Relaxed crystal structures

SnSi23 (Pm-3n), relaxed in r2SCAN:
{"group": "Pm-3n", "cell": {"a": 10.201}, "sites": [["Sn", "2a", 0, 0, 0], ["Si", "6c", 0.25, 0, 0.5], ["Si", "16i", 0.1831, 0.1831, 0.1831], ["Si", "24k", 0, 0.3085, 0.1171]]}

ZnSnSb2 (I-42d), relaxed in r2SCAN:
{"group": "I-42d", "cell": {"a": 6.312, "c": 12.668}, "sites": [["Zn", "4a", 0, 0, 0], ["Sn", "4b", 0, 0, 0.5], ["Sb", "8d", 0.224, 0.25, 0.125]]}

Sc2CoCuSn2 (P3m1), relaxed in r2SCAN:
{"group": "P3m1", "cell": {"a": 4.39, "c": 6.779}, "sites": [["Sc", "1a", 0, 0, 0], ["Sc", "1a", 0, 0, 0.4893], ["Co", "1b", "1/3", "2/3", 0.1793], ["Cu", "1c", "2/3", "1/3", 0.6629], ["Sn", "1b", "1/3", "2/3", 0.7668], ["Sn", "1c", "2/3", "1/3", 0.2598]]}

Sc2CoCuSn2 (Pmc21), relaxed in r2SCAN:
{"group": "Pmc2_1", "cell": {"a": 4.429, "b": 7.425, "c": 6.865}, "sites": [["Sc", "2a", 0, 0.47, 0.99], ["Sc", "2b", 0.5, 0.0274, 0.0172], ["Co", "2a", 0, 0.8144, 0.1646], ["Cu", "2b", 0.5, 0.6772, 0.8311], ["Sn", "2a", 0, 0.1494, 0.2777], ["Sn", "2b", 0.5, 0.3427, 0.7278]]}

Sc2CoCuSn2 (P3m1), relaxed in LDA:
{"group": "P3m1", "cell": {"a": 4.314, "c": 6.437}, "sites": [["Sc", "1a", 0, 0, 0], ["Sc", "1a", 0, 0, 0.4776], ["Co", "1b", "1/3", "2/3", 0.1838], ["Cu", "1c", "2/3", "1/3", 0.6712], ["Sn", "1b", "1/3", "2/3", 0.7638], ["Sn", "1c", "2/3", "1/3", 0.2474]]}

Sc2CoCuSn2 (Pmc21), relaxed in LDA:
{"group": "Pmc2_1", "cell": {"a": 4.327, "b": 7.369, "c": 6.478}, "sites": [["Sc", "2a", 0, 0.4605, 0.99], ["Sc", "2b", 0.5, 0.0379, 0.0103], ["Co", "2a", 0, 0.8261, 0.2199], ["Cu", "2b", 0.5, 0.667, 0.7968], ["Sn", "2a", 0, 0.1573, 0.3039], ["Sn", "2b", 0.5, 0.3346, 0.7089]]}

Hf4SnC3 (P63/mmc), relaxed in r2SCAN:
{"group": "P6_3/mmc", "cell": {"a": 3.318, "c": 25.023}, "sites": [["Hf", "4e", 0, 0, 0.154], ["Hf", "4f", "1/3", "2/3", 0.0512], ["Sn", "2c", "1/3", "2/3", 0.25], ["C", "2a", 0, 0, 0], ["C", "4f", "1/3", "2/3", 0.6086]]}
